Relaxed point defects in AlAsO3 (Pnma)

Each is one defect in a periodic cell, named by the atoms that it adds and removes. Nearby atoms may have rearranged, and its site needn't be the most stable one. Unless it was free, the lattice is the bulk crystal's, which may come from another functional.

Al in place of one O atom (Al17As16O47, charge +4, atomic moments summing to 0.5 μB), loosely relaxed in r2SCAN:
80
Lattice="0 0 9.7808 -5.5484 -7.268 4.8904 5.5484 -7.268 4.8904" pbc="T T T"
Al 0.059 -3.536 2.383
O -0.077 -1.505 2.992
O -1.692 -3.872 3.213
O 1.013 -3.857 3.97
Al 0.266 -0.498 4.56
As -0.57 -5.667 5.192
As 0.404 -2.711 5.159
O 2.912 -5.508 5.405
O 4.46 -7.704 5.493
O -2.493 -5.478 5.498
O -0.997 -7.456 5.689
O -1.055 -3.484 5.842
O 1.501 -3.377 6.375
O -3.796 -7.608 6.503
O 1.706 -7.476 6.532
O -0.053 -5.525 6.933
Al 5.378 -7.191 6.985
As -2.757 -9.022 7.237
As 2.459 -5.808 7.186
Al 0.011 -10.805 7.337
As 3.017 -9.265 7.388
Al -0.018 -7.311 7.488
As -2.893 -5.571 7.627
Al -0.099 -3.742 7.552
O -0.185 -9.068 8.045
O 3.786 -6.776 8.009
O -0.216 -1.867 7.975
O -1.726 -11.304 8.126
O -1.854 -4.131 8.249
O -1.784 -6.891 8.253
O 1.07 -11.289 9.029
O 1.112 -6.833 9.019
O 1.075 -4.046 9.036
O -2.992 -9.053 9.094
O 2.665 -9.115 9.174
As -0.006 -12.691 9.557
Al -2.654 -10.964 9.725
As 0.016 -5.432 9.738
Al 2.802 -7.242 9.804
As 0.062 -1.808 9.771
Al 2.738 -10.883 9.853
As 0.115 -9.12 9.89
Al -2.557 -7.332 9.935
Al 2.76 -3.628 9.872
O 4.455 -7.547 10.544
O -2.508 -5.43 10.51
O 2.954 -5.421 10.486
O -1.038 -3.129 10.549
O -1.067 -10.431 10.599
O -0.943 -7.712 10.622
O -4.115 -7.495 10.864
O 0.208 -12.702 11.426
O 1.743 -7.715 11.416
O 1.755 -3.131 11.432
O 1.734 -10.48 11.461
O 0.25 -5.383 11.544
As 2.812 -9.068 12.085
Al 0.085 -11 12.206
Al 0.043 -7.154 12.166
As -2.805 -5.391 12.296
As 2.756 -5.423 12.321
As -2.207 -9.361 12.475
O -0.279 -9.015 12.802
O 3.825 -6.821 12.918
O -1.732 -11.049 13.008
O -1.706 -6.756 12.986
O 1.003 -7.132 13.807
O -4.475 -6.85 13.758
O 1.037 -11.278 13.886
O 2.487 -9.085 13.961
O -2.751 -9.077 14.172
Al 2.844 -7.242 14.498
As 0.393 -8.703 14.571
Al -2.891 -7.293 14.646
Al 2.765 -10.889 14.701
As -0.242 -12.279 14.799
O -0.984 -10.721 15.484
O 1.772 -10.408 16.344
O 0.19 -12.598 16.527
Al -0.018 -14.499 16.979

Al in place of one O atom (Al17As16O47, charge -2, atomic moments summing to 0.7 μB), loosely relaxed in r2SCAN:
80
Lattice="0 0 9.7808 -5.5484 -7.268 4.8904 5.5484 -7.268 4.8904" pbc="T T T"
O -0.226 -1.802 3.124
O -1.683 -4.097 3.184
O 0.96 -3.898 3.885
Al 2.667 -3.604 4.601
As 0.404 -5.456 4.8
Al -2.745 -3.688 4.752
As -0.012 -1.939 5.015
O -2.842 -5.448 5.111
O 2.293 -5.44 5.09
O 4.183 -7.78 5.466
O -1.157 -7.704 5.588
O -1.098 -3.244 5.613
O 1.699 -7.701 6.486
O -3.788 -7.674 6.601
O 1.595 -3.204 6.585
O 0.157 -5.48 6.995
As 2.833 -9.079 7.179
As -2.709 -9.031 7.203
As -2.164 -5.554 7.22
As 3.103 -5.614 7.376
Al 0.177 -7.251 7.495
Al -5.371 -7.36 7.616
Al 0.09 -3.692 7.561
O -0.131 -9.059 7.91
O -1.712 -11.367 8.02
O -0.174 -1.85 7.987
O -1.651 -6.956 8.24
O -1.634 -4.05 8.239
O 3.866 -6.965 8.344
O 0.928 -11.02 8.91
O -3.071 -9.049 8.994
O 1.167 -6.851 9.043
O 2.573 -9.114 9.099
O -4.399 -6.799 9.093
O 1.079 -4.126 9.095
As 0.268 -9.457 9.632
Al -2.652 -7.279 9.84
Al 2.788 -7.329 9.839
As -0.008 -5.51 9.753
As 0.076 -1.421 9.77
Al -2.625 -3.677 9.865
Al 2.688 -3.643 9.859
O -1.37 -10.347 10.312
O -2.54 -5.486 10.546
O 3.032 -5.474 10.486
O -1.071 -7.664 10.632
O 4.541 -7.717 10.602
O -1.064 -3.252 10.634
As -0.364 -12.758 10.974
O 1.924 -10.49 11.347
O 1.753 -7.795 11.39
O -3.846 -7.733 11.426
O 1.742 -3.133 11.397
O 0.256 -5.467 11.532
Al -0.959 -10.481 12.014
As 2.895 -9.078 12.119
Al -0.071 -7.337 12.096
Al -0.036 -3.572 12.095
As -2.958 -9.088 12.152
Al 5.514 -7.239 12.236
Al 1.314 -11.831 12.298
As 2.757 -5.47 12.281
As -2.775 -5.461 12.371
O -0.267 -9.109 12.868
O 3.804 -6.826 12.936
O -1.741 -6.841 12.968
O -1.945 -11.306 13.218
O 0.947 -7.016 13.663
O -4.656 -7.139 13.83
O 2.481 -9.148 13.883
O 1.275 -11.442 14.012
O -3.047 -9.079 13.992
Al 2.623 -7.335 14.479
As 0.005 -12.71 14.629
Al -2.871 -7.212 14.557
As -0.053 -9.018 14.756
O -1.023 -10.491 15.428
O 1.763 -10.441 16.288
O 0.227 -12.721 16.422
Al 0.015 -10.936 17.074

As in place of one O atom (Al16As17O47, charge +1), loosely relaxed in r2SCAN:
80
Lattice="0 0 9.7808 -5.5484 -7.268 4.8904 5.5484 -7.268 4.8904" pbc="T T T"
O -0.259 -1.885 3.065
O -1.729 -4.067 3.25
O 1.051 -4.059 4.128
As -0.03 -5.438 4.807
As 0.018 -1.841 4.897
O 2.977 -5.45 5.548
O -1.068 -7.702 5.645
O 4.434 -7.733 5.585
O -2.61 -5.464 5.718
O -1.036 -3.201 5.67
O -3.798 -7.777 6.472
O 1.721 -7.704 6.54
O 0.196 -5.442 6.649
O 1.694 -3.199 6.557
Al 5.34 -7.312 7.111
As -2.734 -9.122 7.262
As 2.784 -9.1 7.252
Al 0.067 -7.287 7.303
Al 0.012 -3.644 7.307
Al -0.004 -10.87 7.388
As 2.719 -5.427 7.388
As -2.684 -5.589 7.476
O -0.161 -9.088 8.021
O -0.241 -1.865 7.999
O -1.736 -11.31 8.105
O -1.583 -6.858 8.077
O 3.774 -6.811 8.059
O -1.834 -4.159 8.104
As -4.368 -6.674 8.833
O 1.094 -11.299 9.04
O 1.089 -6.834 8.999
O 1.026 -4.055 9.004
O 2.609 -9.07 9.113
O -2.863 -9.134 9.183
As -0.01 -12.693 9.643
As 0 -5.476 9.714
Al -2.738 -10.913 9.769
Al 2.78 -10.869 9.823
Al 2.785 -7.252 9.759
Al 2.723 -3.628 9.785
As 0.005 -1.89 9.81
As 0.123 -9.138 9.86
Al -2.522 -7.395 9.99
O 4.538 -7.673 10.494
O 2.886 -5.449 10.465
O -1.098 -3.212 10.508
O -1.009 -10.465 10.553
O -0.902 -7.703 10.623
O -2.474 -5.44 10.555
O 0.193 -12.71 11.446
O 1.716 -10.462 11.475
O -3.849 -7.729 11.514
O 1.709 -7.7 11.473
O 1.708 -3.206 11.455
O 0.209 -5.441 11.559
As 2.78 -9.054 12.14
Al -0.012 -10.883 12.2
As -2.77 -9.131 12.151
Al -0.017 -3.66 12.216
Al 0.009 -7.262 12.258
As -2.801 -5.437 12.344
As 2.738 -5.446 12.319
O -0.231 -9.058 12.906
O -1.735 -11.318 12.955
O -1.728 -6.822 13.018
O 3.819 -6.849 12.958
O 0.983 -11.207 13.906
O -4.492 -6.836 13.911
O 1.045 -6.819 13.905
O -3 -9.116 13.967
O 2.56 -9.081 13.969
Al 2.75 -7.27 14.64
As -0.242 -12.436 14.727
Al 2.719 -10.902 14.693
As 0.019 -9.08 14.729
Al -2.787 -7.324 14.663
O -1.116 -10.411 15.459
O 1.698 -10.464 16.352
O 0.138 -12.645 16.526
Al -0.006 -14.519 17.111

As in place of one O atom (Al16As17O47, charge +3), loosely relaxed in r2SCAN:
80
Lattice="0 0 9.7808 -5.5484 -7.268 4.8904 5.5484 -7.268 4.8904" pbc="T T T"
O -0.241 -1.969 2.947
O -1.727 -4.076 3.205
O 1.035 -3.821 4.053
As 0.276 -2.298 4.713
Al -2.878 -7.32 4.934
Al 2.8 -3.67 4.894
Al -2.762 -3.633 4.923
As -0.428 -5.749 5.048
O 2.851 -5.518 5.424
O 4.423 -7.742 5.57
O -2.533 -5.457 5.636
O -1.021 -7.442 5.677
O -1.007 -3.287 5.663
O 1.692 -3.178 6.528
O -3.858 -7.717 6.583
O 1.669 -7.506 6.554
O 0.071 -5.47 6.801
Al 5.334 -7.31 7.122
As -2.752 -9.077 7.239
As 2.427 -5.812 7.216
As 2.906 -9.192 7.328
Al -0.032 -3.618 7.329
Al 0.034 -10.836 7.433
Al -0.065 -7.314 7.428
As -2.834 -5.497 7.514
O 3.653 -6.924 8.022
O -0.232 -1.83 8.005
O -0.193 -9.066 8.07
O -1.806 -4.096 8.122
O -1.757 -11.297 8.174
O -1.758 -6.845 8.173
O 1.118 -6.797 8.998
O 1.073 -4.051 8.988
O 1.08 -11.301 9.054
O 2.656 -9.119 9.149
O -2.926 -9.042 9.096
As -5.048 -6.864 9.315
As -0.027 -12.691 9.661
As 0.008 -5.425 9.652
Al 2.859 -7.265 9.759
Al -2.772 -3.67 9.8
Al 2.736 -3.59 9.779
As 0.019 -1.864 9.808
As 0.067 -9.137 9.905
Al -2.626 -7.275 9.897
O 3.132 -5.419 10.445
O 4.699 -7.494 10.499
O -2.519 -5.448 10.509
O -1.082 -3.213 10.493
O -1.064 -10.498 10.595
O -0.979 -7.709 10.571
O 1.801 -7.69 11.366
O 1.773 -3.212 11.401
O 0.178 -12.732 11.476
O 1.754 -10.487 11.455
O 0.261 -5.448 11.487
O -3.753 -7.738 11.561
As 2.81 -9.086 12.045
Al 0.037 -7.222 12.117
Al 0.029 -3.712 12.136
Al -0.003 -10.928 12.198
As -2.741 -9.111 12.18
As -2.812 -5.457 12.328
As 2.806 -5.397 12.314
O -0.068 -9.043 12.751
O 3.835 -6.827 12.933
O -1.654 -6.775 13.023
O -1.437 -11.399 13.345
O 0.99 -7.064 13.83
O 1.033 -11.196 13.928
O 2.493 -9.066 13.942
O -4.499 -6.827 13.918
O -2.941 -9.081 14.034
As 0.44 -8.821 14.447
Al 2.846 -7.237 14.506
As -0.35 -12.051 14.779
O -0.99 -10.605 15.593
O 1.73 -10.408 16.357
O 0.129 -12.584 16.557
Al 0.025 -14.492 17.088

As in place of one O atom (Al16As17O47, charge +5), loosely relaxed in r2SCAN:
80
Lattice="0 0 9.7808 -5.5484 -7.268 4.8904 5.5484 -7.268 4.8904" pbc="T T T"
O -0.176 -1.977 2.945
O -1.728 -4.071 3.172
O 1.058 -3.859 4.099
As 0.268 -2.364 4.7
Al -2.77 -3.664 4.95
Al 2.821 -3.694 4.93
As -0.341 -5.726 5.004
O 2.895 -5.537 5.467
O 4.466 -7.778 5.551
O -0.997 -7.499 5.618
O -2.559 -5.48 5.636
O -0.993 -3.34 5.651
O -3.851 -7.725 6.55
O 1.777 -7.53 6.592
O 1.801 -3.205 6.589
O 0.162 -5.5 6.746
Al 5.418 -7.391 7.067
As -2.737 -9.075 7.239
As 2.921 -9.244 7.341
As 2.553 -5.829 7.252
Al -0.023 -3.646 7.335
Al 0.018 -7.307 7.441
Al 0.017 -10.809 7.478
As -2.825 -5.506 7.488
O -0.171 -1.811 7.941
O -0.164 -9.05 8.098
O -1.699 -6.851 8.125
O 3.849 -6.94 8.1
O -1.773 -4.106 8.085
O -1.754 -11.268 8.241
O 1.146 -6.818 9.009
O 1.069 -4.073 8.969
O 1.055 -11.312 9.096
O -2.966 -8.974 9.09
O 2.636 -9.147 9.165
As -5.292 -7.009 9.542
As -0.015 -12.725 9.685
As 0.01 -5.434 9.662
Al -2.449 -7.268 9.813
Al 2.776 -7.304 9.824
Al -2.771 -3.65 9.762
Al 2.701 -3.634 9.8
As 0.051 -1.879 9.764
As 0.123 -9.138 9.928
O -2.495 -5.432 10.42
O 3.096 -5.408 10.482
O -1.05 -3.219 10.462
O -0.907 -7.712 10.585
O 4.497 -7.541 10.608
O -1.159 -10.436 10.775
O -4.101 -7.318 10.889
O 1.747 -7.73 11.417
O 1.773 -3.213 11.408
O 0.194 -12.791 11.515
O 1.719 -10.513 11.506
O 0.259 -5.45 11.494
As 2.801 -9.122 12.097
Al 0.024 -3.71 12.086
As -2.657 -9.187 12.174
Al 0.034 -7.217 12.156
Al 0.017 -10.977 12.263
Al 5.48 -7.18 12.257
As -2.842 -5.412 12.258
As 2.785 -5.377 12.356
O -0.226 -9.031 12.842
O -1.75 -6.782 12.968
O 3.789 -6.814 12.991
O -1.454 -11.443 13.367
O -4.478 -6.863 13.824
O 1.003 -11.257 13.95
O 2.521 -9.101 13.942
O 0.972 -7.034 13.879
O -2.869 -9.155 13.962
As 0.302 -8.814 14.554
Al -2.842 -7.298 14.645
Al 2.824 -7.291 14.558
As -0.39 -12.039 14.844
O -1.003 -10.55 15.592
O 1.723 -10.419 16.378
O 0.036 -12.534 16.61

As in place of one O atom (Al16As17O47, charge -1), loosely relaxed in r2SCAN:
80
Lattice="0 0 9.7808 -5.5484 -7.268 4.8904 5.5484 -7.268 4.8904" pbc="T T T"
Al 0.15 -0.249 2.768
O -1.698 -4.097 3.205
O -0.186 -1.943 3.179
O 0.976 -4.053 4.077
As -0.043 -5.451 4.841
Al 2.689 -3.665 4.797
Al -2.814 -7.271 4.896
As 0.015 -1.951 5.063
O 2.82 -5.451 5.2
O 4.31 -7.774 5.477
O -2.633 -5.451 5.571
O -1.099 -7.643 5.671
O -1.097 -3.258 5.672
O -3.814 -7.763 6.631
O 1.728 -7.679 6.573
O 1.729 -3.224 6.571
O 0.251 -5.451 6.692
As -2.708 -9.124 7.244
As 2.833 -9.008 7.293
As 3.189 -5.451 7.279
Al 0.035 -0.068 7.272
Al 0.084 -7.217 7.411
Al 0.084 -3.685 7.41
As -2.751 -5.451 7.45
O -1.717 -11.286 7.951
O -0.174 -9.036 8.007
O -0.173 -1.867 8.006
O -1.69 -6.816 8.107
O -1.69 -4.086 8.109
O 3.843 -7.067 8.28
O 1.062 -11.294 8.937
O -3.038 -9.084 9.044
O 1.102 -6.801 9.007
O 1.102 -4.101 9.007
O 2.548 -9.124 9.143
O -4.419 -6.86 9.133
As -0.046 -12.718 9.355
As 0.014 -5.451 9.689
Al 2.735 -10.899 9.787
Al -2.753 -7.298 9.848
Al 2.78 -7.287 9.795
Al -2.752 -3.605 9.847
As -0.055 -9.155 9.871
As -0.055 -1.747 9.87
O -1.239 -10.396 10.365
O -2.531 -5.451 10.482
O 3.021 -5.451 10.453
O 4.549 -7.768 10.571
O -1.054 -7.696 10.55
O -1.053 -3.206 10.551
O 1.714 -7.699 11.43
O 1.714 -3.202 11.429
O 1.736 -10.406 11.522
O -3.793 -7.754 11.455
O 0.223 -5.451 11.524
As -0.055 -12.718 11.607
As 2.841 -9.045 12.136
As -2.713 -9.164 12.183
Al 0.01 -7.231 12.205
Al 0.01 -3.671 12.205
As -2.767 -5.451 12.313
As 2.788 -5.452 12.278
Al 0.151 -10.653 12.551
O 3.832 -6.886 12.843
O -0.186 -8.958 12.961
O -1.698 -6.804 12.984
O -1.706 -11.102 13.17
O -4.487 -6.876 13.829
O 2.51 -9.086 13.935
O 0.976 -6.849 13.859
O 1.13 -11.31 14.023
O -3.001 -9.046 14.032
As 0.013 -12.719 14.594
Al 2.69 -7.238 14.579
Al -2.769 -10.884 14.686
As 0.015 -8.95 14.845
O -0.999 -10.402 15.462
O 1.755 -10.416 16.345
O 0.258 -12.719 16.374
Al 0.033 -10.835 17.053

As in place of one O atom (Al16As17O47, charge -3, atomic moments summing to 1.3 μB), loosely relaxed in r2SCAN:
80
Lattice="0 0 9.7808 -5.5484 -7.268 4.8904 5.5484 -7.268 4.8904" pbc="T T T"
O -0.2 -1.806 2.931
O -1.642 -4.052 3.19
O 1.03 -3.992 4.11
As 0.264 -1.539 4.778
Al -2.818 -3.697 4.903
Al 2.766 -3.624 4.925
O -2.781 -5.482 4.978
As -0.291 -5.147 4.977
O 4.369 -7.72 5.587
O 2.934 -5.442 5.564
O -1.086 -7.682 5.655
O -1.111 -3.624 5.777
O -3.858 -7.673 6.28
O 1.714 -7.721 6.559
O 1.64 -3.264 6.634
O 0.188 -5.477 6.751
Al 5.379 -7.255 7.076
As 2.813 -9.127 7.25
As -3.005 -8.999 7.235
Al -0.085 -10.83 7.327
Al 0.047 -7.306 7.323
As -2.549 -5.554 7.445
As 2.703 -5.435 7.415
Al -0.047 -3.662 7.392
O -0.183 -9.083 8.003
O -0.309 -1.886 8.029
O -1.795 -11.274 8.141
O 3.793 -6.828 8.072
O -1.501 -6.906 8.248
O -1.722 -4.12 8.293
As -4.325 -6.833 8.904
O 0.978 -11.221 8.952
O 1.168 -6.859 9.018
O 1.062 -4.069 9.028
O 2.658 -9.135 9.13
As -0.057 -12.668 9.622
O -2.725 -9.112 9.705
As 0.073 -5.497 9.746
Al 2.821 -7.286 9.806
Al -2.782 -3.704 9.807
As -0.025 -1.86 9.824
As 0.138 -9.216 9.866
Al -2.3 -7.348 9.879
O 2.89 -5.444 10.507
O -0.94 -10.536 10.631
O 4.477 -7.639 10.601
O -2.417 -5.481 10.566
O -1.074 -3.201 10.56
O -0.765 -7.699 10.684
O 1.686 -3.212 11.347
O 0.192 -12.726 11.442
O 1.773 -7.782 11.44
O 1.712 -10.527 11.467
O -4.003 -7.8 11.604
O 0.273 -5.436 11.585
As -2.843 -9.108 12.073
As 2.814 -9.149 12.121
Al 5.454 -7.26 12.246
Al 0.026 -3.623 12.212
Al 0.005 -10.941 12.253
Al 0.085 -7.276 12.308
As -2.756 -5.466 12.397
As 2.695 -5.422 12.359
O -0.219 -9.122 12.92
O -1.696 -6.875 12.93
O -1.735 -11.357 12.985
O 3.766 -6.833 12.994
O 1.064 -6.999 13.837
O -4.672 -6.86 13.823
O 1.017 -11.296 13.918
O 2.58 -9.147 13.947
O -3.004 -9.099 13.971
Al -2.811 -7.278 14.57
Al 2.673 -7.286 14.615
As -0.19 -12.544 14.726
Al -2.783 -10.848 14.689
As 0.035 -8.991 14.725
O -1.105 -10.411 15.483
O 1.725 -10.47 16.333
O 0.097 -12.627 16.543

As in place of one O atom (Al16As17O47, charge +2, atomic moments summing to 0.7 μB), loosely relaxed in r2SCAN:
80
Lattice="0 0 9.7808 -5.5484 -7.268 4.8904 5.5484 -7.268 4.8904" pbc="T T T"
O -0.258 -1.978 2.957
O -1.745 -4.055 3.205
O 1.037 -3.831 4.051
As 0.271 -2.284 4.729
Al -2.877 -7.31 4.934
As -0.368 -5.778 5.016
Al -2.757 -3.641 4.951
O 2.884 -5.486 5.446
O 4.42 -7.739 5.58
O -1.022 -7.452 5.67
O -2.571 -5.464 5.652
O -1.018 -3.292 5.675
O 1.702 -7.506 6.528
O 1.684 -3.183 6.53
O -3.853 -7.724 6.578
O 0.087 -5.479 6.781
Al 5.34 -7.29 7.12
As -2.741 -9.095 7.23
As 2.483 -5.738 7.25
As 2.924 -9.213 7.339
Al -0.038 -3.631 7.323
Al 0.023 -10.828 7.416
Al -0.023 -7.306 7.407
As -2.836 -5.521 7.515
O 3.685 -6.884 8.033
O -0.241 -1.837 8.009
O -1.75 -11.299 8.143
O -0.173 -9.061 8.053
O -1.811 -4.11 8.119
O -1.737 -6.856 8.166
O 1.122 -6.813 9.002
O 1.056 -4.049 8.987
O 1.094 -11.29 9.051
O -2.881 -9.083 9.106
O 2.677 -9.109 9.162
As -4.908 -6.931 9.249
As -0.023 -12.679 9.648
As 0.015 -5.44 9.653
Al -2.733 -10.924 9.764
Al 2.88 -7.243 9.77
Al -2.773 -3.672 9.789
As 0.015 -1.865 9.809
As 0.097 -9.132 9.893
Al -2.594 -7.309 9.909
O 4.727 -7.467 10.483
O -2.51 -5.452 10.516
O 2.988 -5.43 10.485
O -1.092 -3.208 10.493
O -1.041 -10.477 10.562
O -0.957 -7.71 10.585
O 1.78 -7.692 11.396
O 1.764 -3.202 11.399
O 0.172 -12.72 11.466
O 1.736 -10.473 11.468
O 0.244 -5.447 11.5
O -3.753 -7.739 11.58
As 2.803 -9.077 12.058
Al 0.032 -7.227 12.147
Al 0.033 -3.71 12.145
Al -0.058 -10.924 12.194
As -2.736 -9.138 12.185
As -2.815 -5.456 12.327
As 2.764 -5.41 12.33
O -0.094 -9.04 12.786
O 3.824 -6.831 12.94
O -1.661 -6.771 13.036
O -1.603 -11.3 13.177
O 1.007 -11.163 13.925
O 2.497 -9.065 13.943
O 0.977 -7.029 13.856
O -4.507 -6.822 13.923
O -2.953 -9.071 14.033
As 0.394 -8.915 14.491
Al -2.786 -10.875 14.643
Al 2.806 -7.238 14.559
As -0.325 -12.134 14.794
O -1.001 -10.552 15.561
O 1.731 -10.421 16.341
O 0.149 -12.583 16.572
Al 0.017 -14.498 17.075

As in place of one O atom (Al16As17O47, charge +4, atomic moments summing to 0.7 μB), loosely relaxed in r2SCAN:
80
Lattice="0 0 9.7808 -5.5484 -7.268 4.8904 5.5484 -7.268 4.8904" pbc="T T T"
O -0.202 -1.94 2.942
O -1.734 -4.044 3.178
O 1.046 -3.815 4.054
As 0.291 -2.318 4.729
Al -2.869 -7.296 4.919
Al -2.759 -3.649 4.944
As -0.386 -5.752 5.028
O 2.862 -5.507 5.429
O 4.419 -7.763 5.551
O -2.548 -5.462 5.644
O -1.004 -7.449 5.655
O -0.994 -3.304 5.66
O 1.698 -3.168 6.528
O -3.869 -7.708 6.587
O 1.735 -7.487 6.557
O 0.118 -5.481 6.779
Al 5.365 -7.362 7.057
As -2.745 -9.067 7.234
As 2.47 -5.818 7.213
As 2.954 -9.274 7.349
Al -0.033 -3.63 7.327
Al 0.039 -10.83 7.435
Al -0.023 -7.317 7.421
As -2.838 -5.499 7.505
O -0.229 -1.828 7.997
O -0.171 -9.066 8.069
O -1.732 -6.852 8.15
O 3.766 -6.924 8.067
O -1.795 -4.104 8.106
O -1.749 -11.283 8.187
O 1.143 -6.796 8.994
O 1.058 -4.051 8.975
O 1.084 -11.307 9.058
O -2.938 -9.007 9.1
O 2.671 -9.136 9.164
As -5.207 -6.873 9.411
As -0.029 -12.684 9.683
As 0.01 -5.433 9.656
Al -2.73 -10.934 9.795
Al -2.524 -7.295 9.849
Al 2.824 -7.279 9.776
Al -2.794 -3.675 9.775
Al 2.7 -3.566 9.766
As 0.011 -1.887 9.796
As 0.107 -9.155 9.903
O -2.573 -5.489 10.44
O 3.127 -5.398 10.443
O -1.095 -3.233 10.484
O -1.055 -10.495 10.615
O -0.932 -7.714 10.57
O 4.635 -7.504 10.557
O 1.793 -7.692 11.381
O 1.775 -3.198 11.396
O 0.17 -12.762 11.512
O 1.742 -10.496 11.474
O -3.797 -7.696 11.477
O 0.259 -5.441 11.488
As 2.807 -9.095 12.061
Al 0.045 -7.221 12.121
Al 0.043 -3.702 12.128
Al -0.008 -10.925 12.216
As -2.759 -9.081 12.154
As -2.839 -5.462 12.296
As 2.809 -5.386 12.321
O -0.096 -9.03 12.782
O -1.681 -6.765 12.998
O 3.823 -6.811 12.96
O -1.464 -11.377 13.353
O 0.979 -7.041 13.847
O 0.994 -11.216 13.93
O 2.49 -9.08 13.933
O -4.502 -6.818 13.906
O -2.961 -9.058 14.004
As 0.412 -8.825 14.475
Al 2.825 -7.251 14.531
As -0.419 -12.016 14.789
O -1.006 -10.563 15.596
O 1.737 -10.429 16.35
O 0.111 -12.575 16.546
Al 0.003 -14.488 17.146

As in place of one O atom (Al16As17O47, charge -2, atomic moments summing to 0.7 μB), loosely relaxed in r2SCAN:
80
Lattice="0 0 9.7808 -5.5484 -7.268 4.8904 5.5484 -7.268 4.8904" pbc="T T T"
O -0.188 -1.807 2.935
O -1.638 -4.066 3.204
O 1.045 -3.958 4.094
As 0.31 -1.569 4.753
Al -2.806 -3.682 4.913
As -0.296 -5.126 4.966
O -2.647 -5.487 5.192
O 4.377 -7.717 5.582
O 2.924 -5.444 5.554
O -1.078 -7.692 5.651
O -1.075 -3.567 5.755
O -3.84 -7.657 6.306
O 1.705 -7.721 6.561
O 1.628 -3.262 6.632
O 0.097 -5.477 6.765
Al 5.364 -7.251 7.077
As -2.98 -9.019 7.216
Al -0.081 -10.825 7.326
As 2.806 -9.115 7.253
Al 0.035 -7.31 7.317
As 2.688 -5.435 7.402
Al -0.058 -3.665 7.397
As -2.686 -5.597 7.464
O -0.187 -9.087 8.02
O -0.306 -1.892 8.041
O -1.789 -11.279 8.135
O 3.782 -6.82 8.068
O -1.555 -6.915 8.196
O -1.786 -4.169 8.266
As -4.362 -6.795 8.939
O 1.025 -11.261 8.979
O 1.157 -6.857 9.018
O 1.051 -4.079 9.029
O 2.655 -9.13 9.123
As -0.053 -12.664 9.619
O -2.749 -9.102 9.685
As 0.07 -5.501 9.735
Al -2.771 -10.891 9.802
Al 2.831 -7.288 9.804
Al -2.794 -3.673 9.805
As -0.026 -1.865 9.831
As 0.14 -9.201 9.874
Al -2.321 -7.355 9.88
O 2.896 -5.452 10.512
O -1.078 -3.211 10.548
O -0.946 -10.533 10.613
O 4.506 -7.654 10.584
O -2.432 -5.489 10.582
O -0.779 -7.699 10.669
O 1.687 -3.215 11.339
O 0.194 -12.723 11.442
O 1.778 -7.78 11.435
O 1.718 -10.522 11.464
O -3.983 -7.788 11.608
O 0.271 -5.443 11.573
As -2.843 -9.121 12.085
As 2.818 -9.144 12.116
Al -0.004 -10.932 12.241
Al 5.468 -7.26 12.241
Al 0.035 -3.634 12.205
Al 0.087 -7.274 12.297
As -2.75 -5.465 12.368
As 2.701 -5.428 12.361
O -0.218 -9.12 12.903
O -1.696 -6.861 12.946
O -1.749 -11.36 12.979
O 3.78 -6.838 12.986
O 1.056 -7.041 13.839
O -4.619 -6.829 13.841
O 1.038 -11.321 13.889
O 2.591 -9.15 13.948
O -3.007 -9.101 13.971
Al -2.801 -7.284 14.57
Al 2.684 -7.284 14.607
As -0.23 -12.497 14.746
Al -2.78 -10.851 14.689
As 0.065 -8.957 14.701
O -1.095 -10.423 15.486
O 1.724 -10.473 16.339
O 0.112 -12.624 16.547

As in place of one O atom (Al16As17O47, charge -4, atomic moments summing to 0.6 μB), loosely relaxed in r2SCAN:
80
Lattice="0 0 9.7808 -5.5484 -7.268 4.8904 5.5484 -7.268 4.8904" pbc="T T T"
O -0.278 -1.848 2.774
O -1.683 -4.031 3.168
O 1.141 -4.14 4.22
As 0.792 -1.709 4.283
O -2.868 -5.432 4.968
As -0.242 -5.123 4.958
O 4.366 -7.748 5.571
O 2.981 -5.502 5.625
O -1.116 -7.685 5.662
O -1.05 -3.564 5.727
O -3.865 -7.727 6.34
O 1.717 -7.704 6.535
O 1.718 -3.203 6.593
O 0.222 -5.459 6.724
Al 5.375 -7.27 7.052
Al -0.071 -10.831 7.31
As -3.028 -9.074 7.336
As 2.739 -9.122 7.258
Al 0.004 -7.333 7.253
Al -0.016 -3.631 7.344
As -2.496 -5.538 7.406
As 2.72 -5.472 7.462
O -0.12 -9.079 7.836
O -0.284 -1.858 7.972
O 3.814 -6.845 8.071
O -1.809 -11.277 8.198
O -1.699 -4.095 8.246
O -1.464 -6.872 8.29
O 0.941 -11.2 8.936
As -4.291 -6.733 8.881
O 1.153 -6.852 9.023
O 1.051 -4.033 8.981
O 2.595 -9.112 9.162
As -0.023 -12.662 9.632
O -2.172 -9.079 9.651
As 0.087 -5.512 9.734
Al 2.704 -10.907 9.8
Al 2.742 -3.609 9.789
As -0.031 -1.834 9.787
Al -2.69 -10.973 9.938
As -0.269 -9.203 9.859
Al 2.743 -7.334 9.862
Al -2.288 -7.183 9.953
O 2.788 -5.417 10.493
O -1.127 -3.182 10.485
O 4.451 -7.377 10.638
O -2.439 -5.418 10.574
O -0.972 -10.713 10.784
O -0.78 -7.512 10.799
O 0.236 -12.781 11.447
O 1.709 -10.477 11.421
O 1.65 -3.21 11.353
O 1.729 -7.777 11.453
O -3.906 -7.774 11.571
O 0.25 -5.386 11.615
Al -0.121 -3.627 12.021
As 2.785 -9.133 12.103
As -2.779 -9.059 12.155
Al 5.473 -7.303 12.248
Al 0.057 -11.009 12.337
Al 0.07 -7.247 12.38
As -2.798 -5.445 12.442
As 2.653 -5.428 12.404
O -0.246 -9.115 12.952
O -1.729 -6.848 13.005
O 3.739 -6.828 13.049
O -1.74 -11.401 13.067
O -4.65 -6.92 13.834
O 1.049 -11.285 13.851
O 2.569 -9.124 13.916
O 1.07 -6.946 13.854
O -3.007 -9.094 13.981
Al 2.684 -10.97 14.633
Al 2.67 -7.29 14.619
Al -2.815 -7.249 14.631
As -0.014 -9.088 14.749
As -0.411 -12.904 14.885
O -1.151 -10.434 15.479
O 1.705 -10.489 16.303
O 0.059 -12.667 16.626
